Relaxed structures: P63/mmc PdTe(0001) on Pna21 ZnCl2(100)

6 cells of PdTe(0001) on 2 of ZnCl2(100), with [1-100] along [010]; the film is strained by +4.3% and −3.2% in the plane and −0.1% along its normal. The learned potential PET-MAD placed the film on the substrate, for up to three pairs of terminations. DFT then relaxed up to 6 Å on each side of the interface, with the rest of the substrate held and the rest of the film rigid, and the same atoms of each slab alone.

The interface (48 Cl, 30 Pd, 30 Te and 24 Zn atoms), relaxed in r2SCAN+rVV10:
132
Lattice="0 7.5307 0 -12.1117 0 0 0 0 46.08" pbc="T T F"
Cl -11.365 0.557 6.931
Cl -5.31 0.557 6.931
Cl -11.353 4.415 6.967
Cl -5.297 4.415 6.967
Cl -8.295 2.491 7.748
Cl -2.239 2.491 7.748
Zn -9.263 4.453 7.665
Zn -3.208 4.453 7.665
Zn -12.014 2.361 7.871
Zn -5.958 2.361 7.871
Cl -8.299 6.365 8.136
Cl -2.243 6.365 8.136
Cl -11.413 2.779 10.085
Cl -5.357 2.779 10.085
Zn -9.062 6.632 10.276
Zn -3.006 6.632 10.276
Cl -11.329 6.559 10.355
Cl -5.273 6.559 10.355
Cl -8.293 0.979 11.229
Cl -2.237 0.979 11.229
Zn -12.053 0.975 11.285
Zn -5.997 0.975 11.285
Cl -8.338 4.709 11.275
Cl -2.283 4.709 11.275
Cl -11.358 0.96 13.442
Cl -5.302 0.96 13.442
Zn -9.095 4.705 13.413
Zn -3.039 4.705 13.413
Cl -11.368 4.718 13.488
Cl -5.312 4.718 13.488
Cl -8.34 2.813 14.417
Cl -2.284 2.813 14.417
Zn -6.067 2.826 14.492
Zn -0.011 2.826 14.492
Cl -8.33 6.571 14.463
Cl -2.274 6.571 14.463
Cl -11.358 2.805 16.626
Cl -5.302 2.805 16.626
Zn -9.095 6.591 16.597
Zn -3.039 6.591 16.597
Cl -11.368 6.578 16.672
Cl -5.312 6.578 16.672
Cl -8.34 0.953 17.601
Cl -2.284 0.953 17.601
Cl -8.33 4.725 17.646
Cl -2.274 4.725 17.646
Zn -6.067 0.939 17.676
Zn -0.011 0.939 17.676
Cl -11.386 0.946 19.827
Cl -5.313 0.968 19.822
Cl -11.382 4.715 19.85
Zn -9.108 4.676 19.767
Zn -3.029 4.716 19.791
Cl -5.308 4.746 19.884
Cl -8.324 2.798 20.763
Cl -2.289 2.821 20.796
Cl -8.382 6.555 20.8
Zn -6.055 2.847 20.866
Zn -0.024 2.825 20.859
Cl -2.334 6.569 20.898
Cl -11.256 2.891 22.957
Cl -5.215 2.881 22.994
Zn -8.93 6.332 22.984
Zn -2.921 6.482 23.096
Cl -11.209 6.486 23.41
Cl -5.212 6.831 23.422
Cl -8.43 0.912 23.76
Cl -1.963 0.915 23.835
Cl -8.051 4.604 24.015
Zn -11.781 1.029 24.142
Zn -6.195 1.223 24.154
Cl -2.441 4.633 24.185
Te -11.073 1.692 26.669
Te -6.815 1.771 26.733
Te -2.975 1.809 26.823
Te -4.94 5.545 26.767
Te -9.01 5.592 26.767
Te -0.89 5.588 26.759
Pd -8.972 3.139 27.871
Pd -0.925 3.123 27.951
Pd -6.948 6.858 27.986
Pd -2.929 6.878 27.994
Pd -4.918 3.142 28.054
Pd -11.017 6.859 28.051
Te -10.986 4.402 29.328
Te -8.97 0.605 29.43
Te -4.926 0.613 29.431
Te -0.93 0.622 29.435
Te -6.981 4.402 29.39
Te -2.909 4.395 29.4
Pd -8.977 3.128 30.807
Pd -0.916 3.152 30.838
Pd -4.933 3.178 30.879
Pd -11.001 6.898 30.885
Pd -6.963 6.891 30.863
Pd -2.924 6.933 30.875
Te -10.999 1.866 32.269
Te -6.962 1.866 32.269
Te -2.925 1.866 32.269
Te -8.98 5.631 32.269
Te -4.943 5.631 32.269
Te -0.906 5.631 32.269
Pd -8.98 3.133 33.693
Pd -4.943 3.133 33.693
Pd -0.906 3.133 33.693
Pd -10.999 6.898 33.693
Pd -6.961 6.898 33.693
Pd -2.924 6.898 33.693
Te -8.982 0.565 35.143
Te -4.944 0.565 35.143
Te -0.907 0.565 35.143
Te -11 4.33 35.143
Te -6.963 4.33 35.143
Te -2.926 4.33 35.143
Pd -8.982 2.952 36.478
Pd -4.945 2.952 36.478
Pd -0.908 2.952 36.478
Pd -11.001 6.718 36.478
Pd -6.964 6.718 36.478
Pd -2.927 6.718 36.478
Te -11.005 2.395 38.273
Te -6.968 2.395 38.273
Te -2.931 2.395 38.273
Te -8.986 6.16 38.273
Te -4.949 6.16 38.273
Te -0.912 6.16 38.273
Pd -8.988 3.757 39.119
Pd -4.951 3.757 39.119
Pd -0.914 3.757 39.119
Pd -11.007 7.522 39.119
Pd -6.97 7.522 39.119
Pd -2.933 7.522 39.119

The strained slab of P63/mmc PdTe(0001) alone (30 Pd and 30 Te atoms), relaxed in r2SCAN+rVV10:
60
Lattice="0 7.5307 0 -12.1117 0 0 0 0 25.6" pbc="T T F"
Te -11.002 1.811 6.634
Te -6.965 1.811 6.634
Te -2.927 1.811 6.634
Te -8.984 5.576 6.634
Te -4.946 5.576 6.634
Te -0.909 5.576 6.634
Pd -8.983 3.131 7.872
Pd -4.946 3.131 7.872
Pd -0.909 3.131 7.872
Pd -11.002 6.896 7.872
Pd -6.965 6.896 7.872
Pd -2.928 6.896 7.872
Te -8.983 0.63 9.272
Te -4.946 0.63 9.271
Te -0.909 0.63 9.272
Te -11.001 4.396 9.272
Te -6.964 4.395 9.271
Te -2.927 4.396 9.271
Pd -8.982 3.161 10.73
Pd -4.945 3.16 10.73
Pd -0.907 3.161 10.73
Pd -11.001 6.926 10.73
Pd -6.963 6.926 10.73
Pd -2.926 6.926 10.73
Te -11 1.88 12.144
Te -6.963 1.88 12.144
Te -2.925 1.88 12.144
Te -8.981 5.646 12.144
Te -4.944 5.646 12.144
Te -0.907 5.646 12.144
Pd -8.981 3.148 13.568
Pd -4.944 3.148 13.568
Pd -0.906 3.148 13.568
Pd -11 6.913 13.568
Pd -6.962 6.913 13.568
Pd -2.925 6.913 13.568
Te -8.983 0.58 15.018
Te -4.945 0.58 15.018
Te -0.908 0.58 15.018
Te -11.001 4.345 15.018
Te -6.964 4.345 15.018
Te -2.927 4.345 15.018
Pd -8.983 2.967 16.352
Pd -4.946 2.967 16.352
Pd -0.909 2.967 16.352
Pd -11.002 6.732 16.352
Pd -6.965 6.732 16.352
Pd -2.927 6.732 16.352
Te -11.006 2.409 18.148
Te -6.969 2.409 18.148
Te -2.932 2.409 18.148
Te -8.987 6.175 18.148
Te -4.95 6.175 18.148
Te -0.913 6.175 18.148
Pd -11.008 0.006 18.994
Pd -6.971 0.006 18.994
Pd -2.934 0.006 18.994
Pd -8.989 3.772 18.994
Pd -4.952 3.772 18.994
Pd -0.915 3.772 18.994

The interface (48 Cl, 30 Pd, 30 Te and 24 Zn atoms), relaxed in r2SCAN+rVV10:
132
Lattice="0 7.5307 0 -12.1117 0 0 0 0 44.8" pbc="T T F"
Cl -11.365 0.557 6.551
Cl -5.31 0.557 6.551
Cl -11.353 4.415 6.588
Cl -5.297 4.415 6.588
Zn -9.263 4.453 7.285
Zn -3.208 4.453 7.285
Cl -8.295 2.491 7.368
Cl -2.239 2.491 7.368
Zn -12.014 2.361 7.492
Zn -5.958 2.361 7.492
Cl -8.299 6.365 7.757
Cl -2.243 6.365 7.757
Cl -11.413 2.779 9.706
Cl -5.357 2.779 9.706
Zn -9.062 6.632 9.896
Zn -3.006 6.632 9.896
Cl -11.329 6.559 9.976
Cl -5.273 6.559 9.976
Cl -8.293 0.979 10.849
Cl -2.237 0.979 10.849
Zn -12.053 0.975 10.905
Zn -5.997 0.975 10.905
Cl -8.338 4.709 10.896
Cl -2.283 4.709 10.896
Zn -9.095 4.705 13.034
Zn -3.039 4.705 13.034
Cl -11.358 0.96 13.063
Cl -5.302 0.96 13.063
Cl -11.368 4.718 13.109
Cl -5.312 4.718 13.109
Cl -8.34 2.813 14.037
Cl -2.284 2.813 14.037
Zn -6.067 2.826 14.113
Zn -0.011 2.826 14.113
Cl -8.33 6.571 14.084
Cl -2.274 6.571 14.084
Cl -11.358 2.805 16.247
Cl -5.302 2.805 16.247
Zn -9.095 6.591 16.218
Zn -3.039 6.591 16.218
Cl -11.368 6.578 16.293
Cl -5.312 6.578 16.293
Cl -8.34 0.953 17.221
Cl -2.284 0.953 17.221
Zn -6.067 0.939 17.296
Zn -0.011 0.939 17.296
Cl -8.33 4.725 17.267
Cl -2.274 4.725 17.267
Cl -11.364 0.939 19.429
Cl -5.306 0.95 19.435
Zn -9.093 4.674 19.394
Zn -3.03 4.736 19.406
Cl -11.368 4.718 19.456
Cl -5.304 4.713 19.509
Cl -8.302 2.806 20.401
Cl -2.284 2.834 20.403
Zn -0.024 2.82 20.439
Cl -2.243 6.607 20.416
Zn -6.022 2.812 20.531
Cl -8.433 6.584 20.451
Cl -11.198 2.815 22.5
Zn -8.999 6.367 22.616
Cl -5.232 6.643 22.611
Zn -2.94 6.589 22.587
Cl -5.263 2.783 22.669
Cl -11.257 6.378 23.139
Cl -2.033 1.002 23.433
Cl -8.333 0.856 23.536
Cl -8.192 4.551 23.577
Cl -2.254 4.729 23.606
Zn -5.944 0.919 23.822
Zn -11.674 1.022 23.844
Pd -9.822 1.581 25.562
Pd -1.015 1.539 25.791
Pd -11.32 5.433 25.779
Pd -3.13 5.138 25.87
Pd -7.953 5.048 25.967
Pd -5.313 1.061 26.187
Te -5.503 6.087 26.428
Te -7.346 2.602 26.722
Te -3.341 2.685 26.735
Te -11.398 3.073 26.94
Te -1.308 6.697 26.93
Te -9.471 6.901 27.022
Pd -9.335 1.912 28.402
Pd -7.299 5.936 28.436
Pd -3.53 6.051 28.407
Pd -1.377 2.111 28.495
Pd -11.454 5.907 28.525
Pd -5.34 2.294 28.583
Te -3.376 0.847 29.843
Te -9.369 4.592 29.828
Te -7.342 0.828 29.881
Te -11.428 0.853 29.907
Te -1.365 4.604 29.862
Te -5.363 4.659 29.892
Pd -9.402 2.138 31.286
Pd -5.364 2.138 31.286
Pd -1.327 2.138 31.286
Pd -11.42 5.903 31.286
Pd -7.383 5.903 31.286
Pd -3.346 5.903 31.286
Te -11.421 3.406 32.711
Te -7.384 3.406 32.711
Te -3.346 3.406 32.711
Te -9.402 7.171 32.711
Te -5.365 7.171 32.711
Te -1.328 7.171 32.711
Pd -9.406 2.108 34.126
Pd -5.369 2.108 34.126
Pd -1.332 2.108 34.126
Pd -11.425 5.874 34.126
Pd -7.388 5.874 34.126
Pd -3.35 5.874 34.126
Te -11.419 0.85 35.584
Te -7.382 0.85 35.584
Te -3.345 0.85 35.584
Te -9.401 4.615 35.584
Te -5.364 4.615 35.584
Te -1.326 4.615 35.584
Pd -9.401 2.124 36.998
Pd -5.364 2.124 36.998
Pd -1.327 2.124 36.998
Pd -11.42 5.89 36.998
Pd -7.383 5.89 36.998
Pd -3.345 5.89 36.998
Te -11.422 3.439 38.249
Te -7.385 3.439 38.249
Te -3.348 3.439 38.249
Te -9.404 7.204 38.249
Te -5.366 7.204 38.249
Te -1.329 7.204 38.249

The strained slab of P63/mmc PdTe(0001) alone (30 Pd and 30 Te atoms), relaxed in r2SCAN+rVV10:
60
Lattice="0 7.5307 0 -12.1117 0 0 0 0 25.6" pbc="T T F"
Te -11.39 1.078 6.806
Te -7.349 1.077 6.81
Te -3.318 1.073 6.81
Te -9.402 4.843 6.816
Te -5.363 4.839 6.799
Te -1.33 4.842 6.81
Pd -11.423 3.482 7.795
Pd -7.381 3.483 7.793
Pd -3.349 3.48 7.793
Pd -5.334 7.24 7.795
Pd -1.295 7.248 7.793
Pd -9.371 7.252 7.793
Pd -9.4 2.123 9.086
Pd -5.364 2.114 9.085
Pd -1.329 2.119 9.086
Pd -11.389 5.885 9.086
Pd -7.357 5.885 9.086
Pd -3.313 5.883 9.085
Te -11.411 0.758 10.399
Te -7.374 0.757 10.402
Te -3.337 0.756 10.402
Te -9.38 4.522 10.404
Te -5.343 4.522 10.397
Te -1.304 4.522 10.402
Pd -9.386 1.998 11.871
Pd -5.349 1.998 11.871
Pd -1.312 1.998 11.871
Pd -11.405 5.763 11.871
Pd -7.367 5.763 11.871
Pd -3.33 5.763 11.871
Te -11.405 3.265 13.296
Te -7.368 3.265 13.296
Te -3.331 3.265 13.296
Te -9.387 7.031 13.296
Te -5.35 7.031 13.296
Te -1.312 7.031 13.296
Pd -9.391 1.968 14.711
Pd -5.353 1.968 14.711
Pd -1.316 1.968 14.711
Pd -11.409 5.734 14.711
Pd -7.372 5.734 14.711
Pd -3.335 5.734 14.711
Te -11.404 0.71 16.169
Te -7.367 0.71 16.169
Te -3.329 0.71 16.169
Te -9.385 4.475 16.169
Te -5.348 4.475 16.169
Te -1.311 4.475 16.169
Pd -9.386 1.984 17.583
Pd -5.349 1.984 17.583
Pd -1.311 1.984 17.583
Pd -11.404 5.75 17.583
Pd -7.367 5.75 17.583
Pd -3.33 5.75 17.583
Te -11.407 3.299 18.834
Te -7.369 3.299 18.834
Te -3.332 3.299 18.834
Te -9.388 7.064 18.834
Te -5.351 7.064 18.834
Te -1.314 7.064 18.834
